Relaxed structures: amorphous C38H24B20N18 at 3.118 g/cm³

A learned potential made each cell by melting and quenching, and DFT then relaxed it at 0 K.

A cell of the glass, at a fixed density (B24C45H29N21), relaxed in r2SCAN+rVV10:
119
Lattice="8.4261 0 0 0 8.4261 0 0 0 8.4261" pbc="T T T"
N 7.179 0.448 0.026
C 1.353 5.089 0.039
C 5.084 5.495 0.116
H 0.855 1.276 0.394
C 6.651 2.869 0.479
C 4.524 6.8 0.509
B 7.454 7.559 0.489
B 2.26 3.838 0.615
C 5.164 3.131 0.684
H 4.725 0.891 0.801
B 0.704 3.051 0.836
C 3.113 6.522 0.812
C 0.435 7.237 0.87
C 7.524 5.196 0.98
C 0.51 5.748 1.04
B 7.197 1.521 1.092
C 7.702 3.759 1.148
H 2.544 2.054 1.216
C 2.376 7.74 1.209
N 0.258 1.686 1.26
C 4.691 4.435 1.25
H 4.765 2.463 1.435
C 4.578 0.39 1.746
N 3.267 4.131 1.677
H 3.154 5.903 1.665
N 6.545 7.241 1.652
C 5.108 7.436 1.719
C 1.096 7.848 2.044
C 3.145 0.229 2.054
C 2.392 1.467 2.109
B 6.803 5.831 2.152
C 0.968 0.996 2.268
C 0.266 3.76 2.27
H 6.41 3.94 2.389
C 5.649 4.73 2.404
C 0.853 5.081 2.356
H 6.949 7.886 2.357
C 6.658 1.379 2.519
C 5.221 1.187 2.807
H 6.887 2.39 2.832
B 2.514 4.577 2.892
N 4.76 6.91 3.003
B 4.262 2.341 3.232
H 7.351 5.879 3.199
C 0.882 7.152 3.284
C 2.795 2.105 3.385
B 5.557 5.883 3.409
N 2.872 8.158 3.442
C 0.558 3.026 3.518
H 3.091 5.442 3.489
C 0.389 1.54 3.571
C 0.942 5.773 3.571
B 7.507 0.66 3.66
C 2.051 3.323 3.783
H 3.879 4.228 3.78
C 5.173 0.42 4.046
N 4.545 3.493 4.082
B 5.781 4.193 4.075
B 4.109 7.715 4.074
C 8.299 7.719 4.056
B 2.495 0.832 4.248
H 0.985 1.334 4.439
H 7.661 6.981 4.518
N 6.315 0.408 4.608
H 6.69 2.304 4.656
C 8.274 3.655 4.659
C 6.841 3.354 4.813
N 5.759 5.547 4.804
B 0.264 5.097 4.857
H 6.735 5.708 5.055
B 2.623 3.641 5.227
H 3.3 6.205 5.167
H 4.082 2.022 5.428
C 4.079 3.116 5.412
N 3.886 7.039 5.393
H 0.252 3.13 5.512
B 0.701 7.954 5.499
N 2.055 0.38 5.576
H 8.054 1.145 5.556
H 1.949 5.679 5.689
H 5.701 1.824 5.799
H 1.795 2.821 5.843
N 2.637 4.925 5.815
B 6.53 0.034 6.005
B 5.062 6.329 6
N 8.002 0.29 6.104
N 6.449 3.667 6.222
N 1.047 6.759 6.229
C 0.067 5.689 6.31
B 3.045 7.852 6.332
H 6.91 4.547 6.4
N 6.077 7.201 6.54
B 4.967 3.762 6.585
N 5.944 1.398 6.686
B 2.189 1.175 6.904
C 2.063 2.701 6.959
N 8.201 2.285 7.086
C 3.188 4.926 7.137
N 4.607 5.208 7.081
N 3.592 0.548 7.24
B 7.101 6.379 7.174
C 2.027 7.035 7.246
B 4.631 1.539 7.273
B 6.845 2.623 7.27
B 8.272 0.88 7.411
C 0.483 4.594 7.362
C 0.761 3.121 7.484
C 3.045 3.484 7.735
H 7.868 7.113 7.725
C 4.416 2.902 7.829
H 7.977 4.478 7.81
N 1.216 0.647 7.853
H 6.523 4.431 7.912
H 6.274 0.325 8.034
C 2.479 5.884 8.011
H 4.734 7.46 8.106
H 3.46 0.283 8.211
C 6.557 5.42 8.276
C 1.499 7.836 8.372

A cell of the glass, at a fixed density (B24C46H28N22), relaxed in r2SCAN+rVV10:
120
Lattice="8.4881 0 0 0 8.4881 0 0 0 8.4881" pbc="T T T"
C 3.37 0.331 0.014
H 6.621 7.039 0.231
C 4.796 0.646 0.334
C 6.163 2.597 0.26
C 6.002 4.043 0.267
C 4.839 2.107 0.397
N 3.049 3.626 0.357
B 0.479 7.845 0.383
H 1.958 6.288 0.483
H 4.546 7.141 0.539
H 1.476 0.468 0.597
H 6.999 4.28 0.588
B 8.153 5.275 0.578
C 7.13 1.674 0.999
N 0.948 4.699 0.951
H 2.418 2.416 1.07
N 5.092 4.788 1.071
C 2.429 0.4 1.156
C 8.473 2.3 1.182
B 3.719 4.409 1.267
H 4.498 2.329 1.408
H 8.155 3.283 1.488
B 5.805 5.963 1.519
C 4.901 7.247 1.542
H 7.434 8.198 1.481
N 7.256 5.796 1.559
C 5.271 0.194 1.668
C 2.309 1.678 1.803
N 8.361 7.908 1.773
H 3.406 6.142 1.934
H 1.774 7.097 1.878
B 1.487 5.102 2.13
C 2.439 7.852 2.218
H 4.493 0.578 2.272
B 6.482 1.114 2.301
C 0.904 1.838 2.306
C 3.707 7.046 2.373
H 4.797 3.685 2.483
N 2.832 4.574 2.47
B 7.971 6.596 2.537
H 6.451 4.182 2.737
N 3.327 2.009 2.787
H 7.885 3.722 2.842
H 6.382 7.698 2.8
B 0.319 0.477 2.85
H 5.548 5.558 2.865
N 0.72 5.91 3.013
N 5.905 2.254 3.099
C 5.628 3.613 3.121
H 3.208 5.253 3.12
H 4.965 1.888 3.243
B 2.759 3.269 3.366
C 1.169 2.758 3.516
N 6.801 7.09 3.503
C 1.599 8.283 3.458
N 7.459 0.799 3.568
C 5.672 6.231 3.711
B 3.444 0.973 3.828
C 8.428 3.645 3.763
B 4.297 7.012 3.818
H 1.341 7.334 3.9
B 0.689 4.923 3.98
N 4.482 0.024 4.169
B 6.83 2.036 4.305
C 5.14 4.064 4.443
C 2.158 0.722 4.482
C 3.675 3.814 4.528
B 6.93 8.234 4.524
C 1.285 1.867 4.718
H 6.927 4.975 4.733
N 7.616 3.137 4.775
C 5.889 5.289 4.79
N 3.362 6.328 4.773
H 0.318 1.511 5.019
C 5.477 0.37 5.105
N 1.611 4.926 5.079
N 5.678 1.79 5.193
C 3.08 4.985 5.206
H 0.263 6.513 5.266
B 2.391 7.086 5.387
B 4.757 2.982 5.477
H 2.823 2.713 5.646
H 5.091 7.02 5.61
C 1.187 6.197 5.721
N 7.694 7.922 5.729
C 2.447 0.051 5.808
N 1.82 2.569 5.855
C 5.724 6.218 5.905
C 8.125 3.541 6.036
B 1.164 3.883 6.035
N 4.996 0.265 6.509
B 6.892 7.01 6.468
B 0.076 0.013 6.626
N 1.374 0.41 6.641
B 3.652 0.619 6.57
H 6.265 2.028 6.566
C 3.289 4.835 6.724
B 7.233 4.557 6.829
C 4.426 3.697 6.894
B 1.644 1.733 7.139
C 8.088 2.76 7.239
C 1.836 4.592 7.212
C 1.051 5.869 7.18
C 5.256 5.968 7.287
C 5.733 4.503 7.379
C 3.804 6.057 7.447
C 6.879 2.072 7.473
C 8.121 5.572 7.534
N 3.096 1.573 7.595
H 7.698 6.564 7.695
C 5.688 0.077 7.785
C 6.089 7.148 7.806
B 2.966 7.365 7.761
N 8.15 0.041 7.983
C 3.858 2.779 7.991
C 7.018 0.793 8.183
C 1.567 6.908 8.181
B 0.668 2.662 8.3
C 1.671 3.893 8.476
H 3.634 5.748 8.483

A cell of the glass, at a fixed density (B24C45H29N21), relaxed in r2SCAN+rVV10:
119
Lattice="8.4261 0 0 0 8.4261 0 0 0 8.4261" pbc="T T T"
C 7.017 3.186 0.049
H 1.16 5.288 0.092
C 3.899 6.26 0.095
C 1.587 6.347 0.177
C 6.099 0.973 0.272
B 7.072 4.81 0.318
N 7.742 7.399 0.349
B 4.923 0.069 0.387
B 6.603 6.393 0.426
C 5.144 6.916 0.546
B 8.249 0.538 0.652
H 1.879 0.44 0.88
N 3.108 2.146 0.898
C 6.384 2.281 1.014
C 2.757 6.394 0.951
C 0.715 3.163 1.108
B 2.22 3.241 1.062
B 0.576 7.1 1.079
N 1.079 0.14 1.419
C 7.044 1.04 1.427
H 0.256 4.087 1.442
N 5.028 4.324 1.571
H 3.569 8.091 1.618
N 4.34 0.297 1.73
B 5.326 2.984 1.684
H 0.39 2.46 1.884
B 6.188 5.272 1.871
H 0.398 5.31 1.994
B 3.663 1.546 2.086
B 3.846 4.723 2.092
C 5.227 6.653 2.099
N 2.648 3.956 2.256
N 0.408 6.27 2.298
C 2.736 6.756 2.41
H 7.244 7.727 2.511
H 2.755 7.805 2.541
C 6.637 0.203 2.611
H 1.921 4.577 2.594
C 4.007 6.056 2.739
C 5.245 8.061 2.654
B 1.213 0.7 2.82
H 6.914 3.446 2.847
N 4.823 2.337 2.856
H 5.572 1.693 3.013
C 6.703 4.478 3.136
N 2.659 1.28 3.184
C 1.459 6.558 3.237
C 0.314 1.861 3.348
B 2.473 2.873 3.466
H 8.352 7.756 3.466
N 0.889 7.907 3.716
C 7.858 4.939 3.787
N 6.798 0.749 3.962
C 1.068 2.953 3.976
C 4.782 3.167 4.045
C 4.701 8.292 4.035
C 0.613 4.344 4.074
C 5.511 4.51 4.083
C 4.404 5.663 4.103
H 7.858 5.981 4.083
C 3.291 0.376 4.185
C 7.781 1.609 4.227
H 6.712 7.311 4.259
H 2.716 7.906 4.256
C 3.421 3.488 4.448
B 1.784 5.465 4.386
C 5.651 0.878 4.758
C 3.245 4.943 4.756
C 4.773 6.936 4.859
N 5.41 2.298 5.026
N 6.292 6.89 5.08
B 0.854 8.273 5.203
C 1.028 2.545 5.419
H 3.203 3.062 5.386
N 3.218 0.919 5.488
H 3.54 1.857 5.481
C 7.963 2.208 5.538
C 6.046 4.502 5.461
C 0.935 4.964 5.523
B 7.039 5.645 5.488
H 1.552 7.281 5.483
B 1.714 1.155 5.835
B 6.662 3.117 5.8
H 4.798 2.351 5.862
N 4.048 7.176 6.017
N 5.698 0.446 6.161
C 8.345 5.796 6.238
C 6.616 7.738 6.181
C 8.038 8.234 6.196
C 1.358 3.741 6.283
N 3.503 4.977 6.257
B 4.182 0.117 6.423
B 0.697 7.086 6.434
C 4.936 4.692 6.523
C 7.848 1.183 6.692
H 7.868 3.859 6.743
B 3.255 6.345 6.901
B 2.744 3.85 6.963
N 3.688 2.744 7.063
H 5.244 5.547 7.089
H 6.332 7.178 7.07
B 6.421 1.325 7.236
C 6.205 2.848 7.252
C 0.39 3.806 7.328
N 1.888 6.839 7.3
N 1.691 1.185 7.394
C 4.888 3.473 7.411
H 1.748 0.167 7.538
B 8.247 5.131 7.641
N 3.842 0.362 7.828
C 0.283 1.435 7.845
H 7.982 7.475 7.769
B 3.12 1.677 7.953
H 6.199 5.279 8.048
H 3.132 8.068 7.986
C 0.041 2.824 8.301
H 2.516 4.111 8.259
H 4.75 3.835 8.408
H 3.939 5.172 8.392

A cell of the glass, at a fixed density (B23C44H28N21), relaxed in r2SCAN+rVV10:
116
Lattice="8.3661 0 0 0 8.3661 0 0 0 8.3661" pbc="T T T"
C 2.11 0.114 0.094
B 4.309 6.039 0.137
N 4.759 4.609 0.241
C 0.798 6.491 0.219
N 5.926 2.642 0.312
C 1.96 4.338 0.262
N 5.684 6.63 0.347
C 2.166 7.069 0.321
B 5.93 1.113 0.377
B 6.143 5.177 0.424
B 0.991 0.854 0.657
C 1.077 2.315 0.736
N 4.466 0.898 0.817
C 7.983 7.167 0.77
C 0.915 5.23 0.947
C 8.184 2.949 0.965
C 8.155 0.209 1.205
H 4.29 1.811 1.223
H 2.965 1.922 1.358
C 6.956 0.946 1.535
C 8.256 4.322 1.498
N 2.593 3.918 1.596
B 4.048 4.441 1.609
C 6.816 4.591 1.639
C 2.181 2.503 1.739
C 6.176 3.218 1.735
N 3.98 6.01 1.673
B 2.717 6.795 1.803
B 5.223 6.992 1.826
C 7.303 2.313 1.963
C 4.469 0.057 2.11
H 0.516 0.297 2.076
C 7.754 6.964 2.191
H 6.468 0.423 2.312
N 1.567 5.959 2.384
N 3.134 8.097 2.445
C 4.952 3.509 2.542
H 0.192 4.144 2.506
C 6.465 6.752 2.816
H 7.786 2.412 2.886
B 1.984 4.664 2.883
C 6.576 5.211 2.904
H 0.772 1.803 3.063
C 1.842 1.96 3.081
H 3.447 2.21 3.248
H 7.827 0.041 3.337
B 2.285 0.486 3.255
H 3.105 4.818 3.284
B 0.602 6.797 3.256
C 5.096 1.005 3.443
C 4.465 2.371 3.425
C 5.397 4.586 3.521
H 7.403 4.924 3.511
H 4.308 6.446 3.566
N 7.854 0.815 3.949
N 0.988 4.079 3.88
B 6.584 1.393 4.137
H 7.655 3.277 4.179
C 4.498 5.61 4.202
H 3.873 7.806 4.248
N 1.546 8.044 4.232
B 1.77 2.9 4.364
B 6.633 6.704 4.384
B 3.125 4.983 4.528
N 8.248 6.255 4.508
C 4.486 0.245 4.585
N 6.809 2.84 4.575
C 5.749 3.801 4.714
C 4.52 2.976 4.82
B 0.572 0.702 4.913
C 0.729 5.073 4.884
H 6.825 7.771 4.937
N 1.995 5.738 5.034
C 3.153 3.56 5.101
H 5.266 8.102 5.11
C 5.489 6.014 5.226
B 2.303 7.085 5.184
N 1.161 2.026 5.433
H 6.562 0.924 5.539
H 7.13 2.706 5.606
C 3.811 1.009 5.653
B 7.816 7.136 5.658
C 6.005 4.753 5.804
B 2.533 1.878 5.89
C 4.678 2.147 6.018
N 0.159 4.43 6.01
H 5.104 6.653 6.003
N 0.021 0.031 6.124
H 5.668 1.928 6.313
H 4.108 4.933 6.307
B 0.555 2.961 6.549
C 3.381 4.179 6.5
C 7.288 5.033 6.493
C 3.162 7.267 6.473
B 7.284 0.928 6.62
H 5.429 4.426 6.639
C 3.635 0.119 6.772
N 7.318 6.441 6.75
H 0.697 8.157 6.835
N 7.652 2.284 6.915
H 1.558 5.108 6.93
H 5.477 0.01 7.041
C 3.986 2.96 7.079
C 2.51 5.011 7.419
H 1.628 0.322 7.488
C 2.82 2.175 7.451
H 0.598 6.327 7.534
N 6.332 0.255 7.556
C 3.062 6.378 7.643
N 7.15 4.551 7.797
C 1.603 2.979 7.915
B 6.816 7.197 7.987
C 3.341 0.823 8.072
B 7.247 3.044 8.065
B 4.888 3.358 8.1
H 8.021 4.889 8.174

A cell of the glass, at a fixed density (B24C45H28N22), relaxed in r2SCAN+rVV10:
119
Lattice="8.4584 0 0 0 8.4584 0 0 0 8.4584" pbc="T T T"
H 4.863 6.12 0.046
H 1.934 1.676 0.275
C 0.859 3.566 0.343
C 7.234 8.16 0.258
C 4.023 6.684 0.414
N 3.381 4.124 0.543
C 1.934 4.614 0.525
N 1.209 8.231 0.466
C 4.56 8.128 0.617
H 3.263 3.105 0.686
C 0.085 6.286 0.873
N 7.423 5.438 0.977
C 8.39 7.841 1.08
B 5.981 8.003 1.238
C 7.43 2.242 1.315
B 6.022 3.114 1.25
C 1.331 5.636 1.515
C 0.302 2.977 1.563
B 2.136 8.218 1.593
C 3.591 0.241 1.657
C 3.809 1.658 1.749
N 5.13 1.939 1.651
C 3.692 6.16 1.792
B 4.008 4.604 1.871
B 6.506 5.52 2.05
N 5.561 4.314 2.089
C 2.285 6.593 2.078
C 5.889 0.813 2.24
C 1.424 2.132 2.184
C 2.816 2.483 2.196
C 5.962 6.894 2.269
C 8.319 0.126 2.382
C 1.182 0.729 2.439
C 7.264 1.279 2.462
C 0.096 3.917 2.598
N 0.69 5.076 2.683
C 4.61 6.783 2.759
C 3.167 3.704 2.885
H 5.577 3.909 3.011
H 2.248 4.219 3.023
C 4.079 8.135 3.027
H 7.192 5.58 3.095
H 6.55 7.302 3.075
B 1.786 7.449 3.225
C 0.189 7.553 3.447
N 5.183 0.458 3.459
B 8.331 6.059 3.479
C 1.418 1.61 3.559
C 7.74 3.497 3.61
C 7.169 2.147 3.673
H 2.779 5.717 3.69
H 6.103 2.253 3.785
H 4.898 2.823 3.786
H 5.194 5.069 3.868
C 4.699 6 4
C 3 8.034 4.003
B 3.826 3.09 4.148
H 1.603 4.241 4.281
B 2.531 0.889 4.417
H 0.1 8.054 4.386
N 3.407 5.75 4.505
C 7.451 4.333 4.623
B 5.701 8.282 4.67
H 5.602 3.569 4.839
N 8.043 5.54 4.819
H 6.438 6.35 4.845
B 0.722 1.749 4.917
C 7.633 1.642 4.978
H 4.188 3.884 5.029
N 5.485 6.703 4.987
N 3.43 1.994 5.062
B 2.926 7.003 5.164
B 7.118 0.262 5.324
N 1.74 4.335 5.279
B 3.261 4.614 5.391
H 4.84 0.347 5.487
C 6.43 3.824 5.457
N 1.562 6.759 5.567
H 7.836 6.974 5.639
N 1.6 0.674 5.654
B 0.87 5.523 5.695
B 2.178 1.945 5.891
B 1.043 3.179 5.913
B 4.456 1.514 6.009
C 6.985 2.577 5.981
N 7.885 7.829 6.229
H 6.089 4.418 6.261
B 1.069 7.914 6.272
H 6.925 5.798 6.382
B 4.992 6.326 6.416
H 4.051 8.159 6.411
N 5.828 1.897 6.533
N 3.783 7.202 6.508
N 4.068 4.981 6.675
C 8.165 2.97 6.792
H 0.309 0.973 6.934
N 2.037 2.796 7.017
C 0.388 5.297 7.128
H 2.9 3.277 7.207
H 3.304 5.448 7.174
N 6.428 6.17 7.194
N 3.839 1.099 7.287
H 2.916 0.718 7.422
H 4.213 2.953 7.382
C 7.437 7.265 7.513
C 0.084 1.76 7.582
C 6.01 1.248 7.683
H 6.143 3.167 7.676
C 8.301 4.125 7.717
B 4.39 4.012 7.819
B 2.987 7.027 7.764
C 1.472 7.481 7.776
C 0.302 6.476 7.893
H 1.909 5.158 8.036
C 4.82 0.616 8.053
C 1.328 2.326 8.137
B 6.904 4.9 8.227
N 5.82 3.864 8.32
B 7.35 1.288 8.457

A cell of the glass, at a fixed density (B24C46H29N21), relaxed in r2SCAN+rVV10:
120
Lattice="8.456 0 0 0 8.456 0 0 0 8.456" pbc="T T T"
C 5.911 3.138 0.1
H 1.676 4.272 0.072
C 2.809 7.294 0.057
C 6.515 0.748 0.151
N 1.812 5.28 0.155
N 3.141 2.905 0.295
B 3.221 5.817 0.267
B 1.832 2.265 0.56
C 8.122 2.619 0.629
C 6.814 2.078 0.758
C 8.083 4.021 0.945
B 1.147 0.399 1.131
B 3.625 0.693 1.068
H 0.536 6.576 1.087
C 5.342 5.269 1.158
N 2.42 8.128 1.239
C 5.25 3.785 1.294
C 6.092 8.305 1.253
H 7.134 4.197 1.399
C 1.191 5.779 1.389
C 7.019 7.162 1.354
C 4.758 8.153 1.392
B 3.84 3.111 1.584
C 4.054 5.829 1.585
C 6.38 5.999 1.853
C 1.241 2.215 2.013
C 0.467 4.643 1.963
H 7.85 7.467 1.972
N 6.475 2.073 2.132
N 3.845 1.653 2.219
C 4.186 7.157 2.249
C 0.552 1.081 2.314
C 5.829 3.183 2.457
C 2.744 7.483 2.505
H 2.919 1.712 2.649
N 2.974 3.815 2.551
C 1.973 6.202 2.584
B 6.136 0.73 2.721
B 1.483 3.583 2.709
B 3.182 5.234 2.682
C 8.222 5.412 3.039
H 8.045 2.915 3.108
H 4.768 7.028 3.145
B 6.76 5.917 3.199
C 4.726 1.119 3.294
H 3.347 3.474 3.432
N 7.118 0.118 3.609
B 8.379 0.712 3.629
C 0.889 6.11 3.635
H 1.358 8.206 3.606
H 2.508 0.896 3.673
C 5.318 3.399 3.704
H 3.845 5.399 3.654
C 2.414 8.296 3.668
H 4.228 0.317 3.775
H 4.895 4.338 3.924
H 0.561 7.048 4.008
C 8.151 3.33 4.092
B 7.359 4.654 4.126
C 4.919 2.189 4.245
C 1.184 3.722 4.25
H 6.784 1.846 4.391
H 2.722 2.234 4.356
B 6.056 5.925 4.534
B 6.871 7.622 4.648
C 1.408 5.177 4.72
B 2.94 5.323 4.692
N 0.607 0.905 4.893
C 7.409 2.472 4.964
C 2.315 3.008 5.005
C 4.851 6.76 4.993
B 2.766 7.795 5.092
N 3.298 4.072 5.211
N 3.559 6.55 5.194
N 5.497 7.883 5.286
N 4.802 1.924 5.488
C 6.941 5.203 5.522
H 1.668 7.352 5.471
H 6.729 2.977 5.624
N 7.992 7.31 5.579
B 0.689 8.216 5.747
C 8.229 1.679 5.786
H 5.013 5.004 5.894
H 7.937 3.943 6.045
B 4.886 0.546 6.093
C 0.86 5.271 6.132
C 8.003 6.041 6.1
N 3.438 0.157 6.172
H 7.473 1.12 6.301
C 2.11 2.44 6.327
B 4.156 4.206 6.316
B 5.99 4.202 6.285
C 4.956 2.93 6.409
H 6.064 6.852 6.648
B 0.66 2.572 6.711
N 0.232 4.038 6.728
H 3.84 6.012 6.838
H 3.487 7.818 6.788
H 7.486 0.031 6.937
B 2.549 1.088 6.939
H 2.519 3.227 6.926
C 1.316 0.051 7.145
C 5.531 0.999 7.523
N 4.021 5.278 7.542
C 1.183 6.007 7.484
C 5.302 2.297 7.578
N 1.806 7.254 7.577
N 6.387 4.281 7.719
N 8.166 6.028 7.689
N 5.979 6.757 7.652
B 7.856 4.585 7.931
H 5.321 7.487 7.896
C 7.636 0.055 7.981
H 3.354 3.571 8.026
B 5.441 5.441 8.096
H 3.693 7.801 8.142
N 0.48 0.586 8.22
C 0.555 2.076 8.174
B 7.335 7.062 8.31
C 3.049 1.5 8.374
